Relaxed structures from a DFT study of cyclo[CH(SiCl)CHCHCHCH] adsorbed on Si-terminated tetragonal MoSi2(112)

They can include metastable forms and reference structures, such as a clean host or a free molecule. Learned potentials proposed many of the starting structures, and made any amorphous part.

A slab (C5ClH5Mo24Si61), relaxed in rev-vdW-DF2 with the first 48 atoms held:
96
Lattice="12.8556 0 0 -3.222 9.6417 0 0 0 25" pbc="T T F"
Si 3.178 3.18 6
Si 9.606 3.18 6
Si -0.039 6.394 6
Si 6.389 6.394 6
Si 3.172 9.608 6
Si 9.6 9.608 6
Si 5.609 2.397 6.673
Si 12.036 2.397 6.673
Si 2.392 5.611 6.673
Si 8.82 5.611 6.673
Si -0.825 8.825 6.673
Si 5.603 8.825 6.673
Mo 1.581 1.583 7.321
Mo 8.009 1.583 7.321
Mo 4.793 4.797 7.321
Mo 11.22 4.797 7.321
Mo 1.576 8.011 7.321
Mo 8.004 8.011 7.321
Si 3.982 0.769 7.968
Si 10.41 0.769 7.968
Si 0.765 3.983 7.968
Si 7.193 3.983 7.968
Si 3.977 7.197 7.968
Si 10.404 7.197 7.968
Si 3.196 3.199 8.641
Si 9.624 3.199 8.641
Si -0.02 6.413 8.641
Si 6.407 6.413 8.641
Si 3.191 9.627 8.641
Si 9.619 9.627 8.641
Mo 5.597 2.385 9.289
Mo 12.024 2.385 9.289
Mo 2.38 5.599 9.289
Mo 8.808 5.599 9.289
Mo -0.836 8.813 9.289
Mo 5.591 8.813 9.289
Si 1.57 1.571 9.937
Si 7.997 1.571 9.937
Si 4.781 4.785 9.937
Si 11.209 4.785 9.937
Si 1.564 7.999 9.937
Si 7.992 7.999 9.937
Si 4 0.787 10.609
Si 10.428 0.787 10.609
Si 0.784 4.001 10.609
Si 7.212 4.001 10.609
Si 3.995 7.215 10.609
Si 10.423 7.215 10.609
Mo 9.611 3.186 11.248
Mo 9.605 9.613 11.247
Mo 3.182 3.197 11.258
Mo -0.027 6.407 11.254
Mo 6.409 6.404 11.271
Mo 3.19 9.619 11.263
Si 5.61 2.4 11.846
Si 11.991 2.429 11.825
Si 2.399 5.618 11.848
Si 5.623 8.816 11.847
Si 8.852 5.6 11.918
Si -0.84 8.813 11.878
Si 1.619 1.567 12.656
Si 8.003 1.596 12.726
Si 4.787 4.801 12.747
Si 1.562 8.03 12.735
Si 8.035 8.015 12.675
Si 11.205 4.768 12.808
Mo 7.22 3.998 13.143
Mo 4.003 0.819 13.158
Mo 10.448 0.801 13.177
Mo 0.817 4.023 13.151
Mo -2.373 7.231 13.185
Mo 4.018 7.24 13.182
Si -0.028 6.433 13.83
Si 6.372 6.45 13.847
Si 3.163 3.204 13.859
Si 9.634 3.187 13.863
Si 3.108 9.639 13.867
Si -0.392 2.105 14.184
Si 5.573 2.539 14.31
Si 2.349 5.742 14.328
Si 5.476 9.073 14.304
Si 9.355 9.315 14.323
Si 8.582 5.689 14.505
Si -0.95 9.118 14.459
Si 10.365 6.598 15.627
C 9.243 9.158 16.296
C -1.247 9.054 16.433
H 8.229 8.887 16.619
Cl -1.344 5.211 16.727
C -2.501 8.169 16.686
C 0.15 0.827 16.81
C 1.5 0.767 16.875
H -0.317 8.7 16.904
H 2.168 1.588 17.136
H -0.469 1.688 17.071
H -2.561 7.906 17.759

A slab (C5ClH5Mo24Si61), relaxed in rev-vdW-DF2 with the first 48 atoms held:
96
Lattice="12.8556 0 0 -3.222 9.6417 0 0 0 25" pbc="T T F"
Si 3.178 3.18 6
Si 9.606 3.18 6
Si -0.039 6.394 6
Si 6.389 6.394 6
Si 3.172 9.608 6
Si 9.6 9.608 6
Si 5.609 2.397 6.673
Si 12.036 2.397 6.673
Si 2.392 5.611 6.673
Si 8.82 5.611 6.673
Si -0.825 8.825 6.673
Si 5.603 8.825 6.673
Mo 1.581 1.583 7.321
Mo 8.009 1.583 7.321
Mo 4.793 4.797 7.321
Mo 11.22 4.797 7.321
Mo 1.576 8.011 7.321
Mo 8.004 8.011 7.321
Si 3.982 0.769 7.968
Si 10.41 0.769 7.968
Si 0.765 3.983 7.968
Si 7.193 3.983 7.968
Si 3.977 7.197 7.968
Si 10.404 7.197 7.968
Si 3.196 3.199 8.641
Si 9.624 3.199 8.641
Si -0.02 6.413 8.641
Si 6.407 6.413 8.641
Si 3.191 9.627 8.641
Si 9.619 9.627 8.641
Mo 5.597 2.385 9.289
Mo 12.024 2.385 9.289
Mo 2.38 5.599 9.289
Mo 8.808 5.599 9.289
Mo -0.836 8.813 9.289
Mo 5.591 8.813 9.289
Si 1.57 1.571 9.937
Si 7.997 1.571 9.937
Si 4.781 4.785 9.937
Si 11.209 4.785 9.937
Si 1.564 7.999 9.937
Si 7.992 7.999 9.937
Si 4 0.787 10.609
Si 10.428 0.787 10.609
Si 0.784 4.001 10.609
Si 7.212 4.001 10.609
Si 3.995 7.215 10.609
Si 10.423 7.215 10.609
Mo 3.182 9.616 11.239
Mo 3.187 3.177 11.264
Mo 9.63 3.174 11.317
Mo -0.029 6.402 11.267
Mo 6.39 6.42 11.264
Mo 9.614 9.621 11.287
Si 2.399 5.609 11.839
Si 8.845 5.61 11.849
Si 5.601 2.403 11.886
Si 12.011 2.431 11.858
Si -0.824 8.834 11.86
Si 5.591 8.827 11.868
Si 1.653 1.564 12.648
Si 8.025 1.583 12.677
Si 4.803 4.753 12.743
Si 1.576 7.969 12.68
Si 7.975 8.015 12.673
Si -1.599 4.795 12.777
Mo 7.221 4.04 13.14
Mo 4.046 0.799 13.195
Mo 10.446 0.771 13.218
Mo 0.836 4.024 13.159
Mo -2.41 7.238 13.171
Mo 4.003 7.23 13.154
Si 3.157 9.504 13.788
Si 3.254 3.109 13.894
Si 9.552 3.425 13.905
Si 0.017 6.327 13.883
Si 6.344 6.41 13.86
Si 9.596 9.471 13.907
Si -0.302 2.124 14.254
Si 2.684 5.448 14.296
Si 8.678 5.867 14.314
Si -0.509 8.659 14.321
Si 5.635 8.821 14.494
Si 6.321 2.12 14.556
Si 9.868 1.712 15.428
C 6.907 1.604 16.392
C 5.148 9.239 16.371
C 8.405 1.15 16.53
C 6.168 0.353 16.744
C 3.734 8.897 16.701
H 3.383 7.872 16.826
H 5.088 0.335 16.903
Cl 11.385 2.168 16.888
H 6.689 2.461 17.049
H 5.897 8.741 17.012
H 8.709 1.393 17.563

A slab (C5ClH5Mo24Si61), relaxed in rev-vdW-DF2 with the first 48 atoms held:
96
Lattice="12.8556 0 0 -3.222 9.6417 0 0 0 25" pbc="T T F"
Si 3.178 3.18 6
Si 9.606 3.18 6
Si -0.039 6.394 6
Si 6.389 6.394 6
Si 3.172 9.608 6
Si 9.6 9.608 6
Si 5.609 2.397 6.673
Si 12.036 2.397 6.673
Si 2.392 5.611 6.673
Si 8.82 5.611 6.673
Si -0.825 8.825 6.673
Si 5.603 8.825 6.673
Mo 1.581 1.583 7.321
Mo 8.009 1.583 7.321
Mo 4.793 4.797 7.321
Mo 11.22 4.797 7.321
Mo 1.576 8.011 7.321
Mo 8.004 8.011 7.321
Si 3.982 0.769 7.968
Si 10.41 0.769 7.968
Si 0.765 3.983 7.968
Si 7.193 3.983 7.968
Si 3.977 7.197 7.968
Si 10.404 7.197 7.968
Si 3.196 3.199 8.641
Si 9.624 3.199 8.641
Si -0.02 6.413 8.641
Si 6.407 6.413 8.641
Si 3.191 9.627 8.641
Si 9.619 9.627 8.641
Mo 5.597 2.385 9.289
Mo 12.024 2.385 9.289
Mo 2.38 5.599 9.289
Mo 8.808 5.599 9.289
Mo -0.836 8.813 9.289
Mo 5.591 8.813 9.289
Si 1.57 1.571 9.937
Si 7.997 1.571 9.937
Si 4.781 4.785 9.937
Si 11.209 4.785 9.937
Si 1.564 7.999 9.937
Si 7.992 7.999 9.937
Si 4 0.787 10.609
Si 10.428 0.787 10.609
Si 0.784 4.001 10.609
Si 7.212 4.001 10.609
Si 3.995 7.215 10.609
Si 10.423 7.215 10.609
Mo 3.195 3.214 11.244
Mo 9.602 9.607 11.248
Mo 9.611 3.189 11.251
Mo -0.028 6.405 11.257
Mo 6.406 6.407 11.268
Mo 3.191 9.62 11.26
Si -0.791 2.373 11.823
Si 5.609 2.401 11.841
Si 2.393 5.615 11.845
Si 5.623 8.815 11.847
Si 8.831 5.615 11.908
Si -0.85 8.848 11.863
Si 7.999 1.597 12.715
Si 4.778 4.803 12.711
Si 11.198 4.798 12.727
Si 1.56 8.031 12.716
Si 8.041 8.035 12.737
Si 1.488 1.476 12.961
Mo 4.016 0.817 13.143
Mo 10.453 0.816 13.173
Mo 0.803 4.023 13.159
Mo 7.22 4.011 13.159
Mo -2.367 7.226 13.174
Mo 4.007 7.246 13.181
Si 3.141 3.184 13.825
Si 9.574 3.242 13.842
Si -0.021 6.436 13.832
Si 6.327 6.458 13.837
Si 6.326 0.004 13.863
Si 9.513 9.522 14.194
Si 5.545 2.557 14.307
Si 11.957 2.576 14.258
Si 2.367 5.721 14.328
Si 5.459 9.114 14.306
Si -0.794 8.968 14.45
Si 8.527 5.812 14.484
Si 10.293 6.691 15.632
C 9.424 9.4 16.197
C -1.103 8.99 16.402
H 8.375 9.27 16.496
C -2.471 8.287 16.639
C 0.485 0.992 16.71
C 1.812 0.766 16.804
Cl -1.469 5.286 16.768
H -0.016 1.937 16.924
H -0.245 8.524 16.911
H 2.575 1.499 17.07
H -2.594 8.073 17.718

A slab (C5ClH5Mo24Si61), relaxed in rev-vdW-DF2 with the first 48 atoms held:
96
Lattice="12.8556 0 0 -3.222 9.6417 0 0 0 25" pbc="T T F"
Si 3.178 3.18 6
Si 9.606 3.18 6
Si -0.039 6.394 6
Si 6.389 6.394 6
Si 3.172 9.608 6
Si 9.6 9.608 6
Si 5.609 2.397 6.673
Si 12.036 2.397 6.673
Si 2.392 5.611 6.673
Si 8.82 5.611 6.673
Si -0.825 8.825 6.673
Si 5.603 8.825 6.673
Mo 1.581 1.583 7.321
Mo 8.009 1.583 7.321
Mo 4.793 4.797 7.321
Mo 11.22 4.797 7.321
Mo 1.576 8.011 7.321
Mo 8.004 8.011 7.321
Si 3.982 0.769 7.968
Si 10.41 0.769 7.968
Si 0.765 3.983 7.968
Si 7.193 3.983 7.968
Si 3.977 7.197 7.968
Si 10.404 7.197 7.968
Si 3.196 3.199 8.641
Si 9.624 3.199 8.641
Si -0.02 6.413 8.641
Si 6.407 6.413 8.641
Si 3.191 9.627 8.641
Si 9.619 9.627 8.641
Mo 5.597 2.385 9.289
Mo 12.024 2.385 9.289
Mo 2.38 5.599 9.289
Mo 8.808 5.599 9.289
Mo -0.836 8.813 9.289
Mo 5.591 8.813 9.289
Si 1.57 1.571 9.937
Si 7.997 1.571 9.937
Si 4.781 4.785 9.937
Si 11.209 4.785 9.937
Si 1.564 7.999 9.937
Si 7.992 7.999 9.937
Si 4 0.787 10.609
Si 10.428 0.787 10.609
Si 0.784 4.001 10.609
Si 7.212 4.001 10.609
Si 3.995 7.215 10.609
Si 10.423 7.215 10.609
Mo 3.181 3.196 11.232
Mo 12.846 -0.001 11.3
Mo 9.61 3.207 11.277
Mo -0.025 6.403 11.268
Mo 6.402 6.4 11.255
Mo 3.192 9.606 11.254
Si 5.634 2.365 11.828
Si 12.034 2.4 11.899
Si 8.818 5.622 11.86
Si -0.815 8.829 11.878
Si 5.595 8.814 11.859
Si 2.366 5.58 11.968
Si 1.606 1.62 12.563
Si 4.81 4.838 12.572
Si 11.204 4.82 12.727
Si 7.963 8.001 12.718
Si 7.983 1.58 12.758
Si 1.592 7.977 12.795
Mo 4.044 0.799 13.101
Mo 10.427 0.8 13.134
Mo 0.756 4.024 13.214
Mo 7.211 4.032 13.184
Mo 4.025 7.191 13.186
Mo -2.423 7.266 13.175
Si 9.576 3.207 13.869
Si 6.377 6.421 13.863
Si -0.048 6.462 13.858
Si 9.432 9.521 13.939
Si 3.121 9.611 13.872
Si 5.309 2.722 14.199
Si 8.801 5.767 14.342
Si 5.544 8.981 14.324
Si 2.82 2.744 14.375
Si -0.727 8.977 14.448
Si 11.902 2.569 14.458
Si 2.791 5.293 14.573
Si 0.945 4.433 15.737
C 0.298 0.475 15.757
C 1.815 0.418 15.983
C -0.214 1.887 16.132
C 2.261 1.915 16.06
H 9.407 9.323 16.321
C 1.03 2.698 16.586
H 3.123 2.022 16.74
H 11.867 1.853 16.912
H -1.159 9.558 16.934
Cl -0.352 5.564 16.979
H 1.048 2.8 17.684

A slab (C5ClH5Mo24Si61), relaxed in rev-vdW-DF2 with the first 48 atoms held:
96
Lattice="12.8556 0 0 -3.222 9.6417 0 0 0 25" pbc="T T F"
Si 3.178 3.18 6
Si 9.606 3.18 6
Si -0.039 6.394 6
Si 6.389 6.394 6
Si 3.172 9.608 6
Si 9.6 9.608 6
Si 5.609 2.397 6.673
Si 12.036 2.397 6.673
Si 2.392 5.611 6.673
Si 8.82 5.611 6.673
Si -0.825 8.825 6.673
Si 5.603 8.825 6.673
Mo 1.581 1.583 7.321
Mo 8.009 1.583 7.321
Mo 4.793 4.797 7.321
Mo 11.22 4.797 7.321
Mo 1.576 8.011 7.321
Mo 8.004 8.011 7.321
Si 3.982 0.769 7.968
Si 10.41 0.769 7.968
Si 0.765 3.983 7.968
Si 7.193 3.983 7.968
Si 3.977 7.197 7.968
Si 10.404 7.197 7.968
Si 3.196 3.199 8.641
Si 9.624 3.199 8.641
Si -0.02 6.413 8.641
Si 6.407 6.413 8.641
Si 3.191 9.627 8.641
Si 9.619 9.627 8.641
Mo 5.597 2.385 9.289
Mo 12.024 2.385 9.289
Mo 2.38 5.599 9.289
Mo 8.808 5.599 9.289
Mo -0.836 8.813 9.289
Mo 5.591 8.813 9.289
Si 1.57 1.571 9.937
Si 7.997 1.571 9.937
Si 4.781 4.785 9.937
Si 11.209 4.785 9.937
Si 1.564 7.999 9.937
Si 7.992 7.999 9.937
Si 4 0.787 10.609
Si 10.428 0.787 10.609
Si 0.784 4.001 10.609
Si 7.212 4.001 10.609
Si 3.995 7.215 10.609
Si 10.423 7.215 10.609
Mo 3.197 3.215 11.243
Mo 9.602 9.606 11.249
Mo 9.611 3.188 11.25
Mo -0.026 6.405 11.258
Mo 6.404 6.407 11.267
Mo 3.192 9.619 11.259
Si -0.785 2.371 11.823
Si 5.609 2.4 11.841
Si 2.389 5.617 11.845
Si 5.624 8.813 11.848
Si 8.83 5.614 11.906
Si -0.853 8.854 11.866
Si 8.002 1.594 12.713
Si 4.78 4.798 12.704
Si 11.199 4.798 12.725
Si 1.565 8.029 12.711
Si 8.044 8.035 12.744
Si 1.487 1.466 12.983
Mo 4.019 0.816 13.142
Mo 10.454 0.813 13.174
Mo 0.803 4.024 13.16
Mo 7.22 4.011 13.161
Mo -2.368 7.222 13.17
Mo 4.005 7.245 13.183
Si 3.149 3.17 13.823
Si 9.573 3.241 13.842
Si -0.008 6.428 13.834
Si 6.325 6.457 13.836
Si 6.333 0.001 13.862
Si 9.537 9.525 14.19
Si 5.567 2.534 14.309
Si 11.951 2.579 14.256
Si 2.424 5.658 14.329
Si 5.469 9.106 14.31
Si 8.524 5.818 14.481
Si -0.707 8.876 14.452
Si 10.295 6.684 15.629
C 9.493 9.421 16.197
C -1.042 8.934 16.397
H 8.445 9.326 16.515
C -2.434 8.279 16.636
C 0.599 0.992 16.693
C 1.918 0.725 16.783
Cl -1.48 5.266 16.763
H 0.134 1.958 16.893
H -0.206 8.447 16.922
H 2.704 1.436 17.038
H -2.562 8.07 17.715
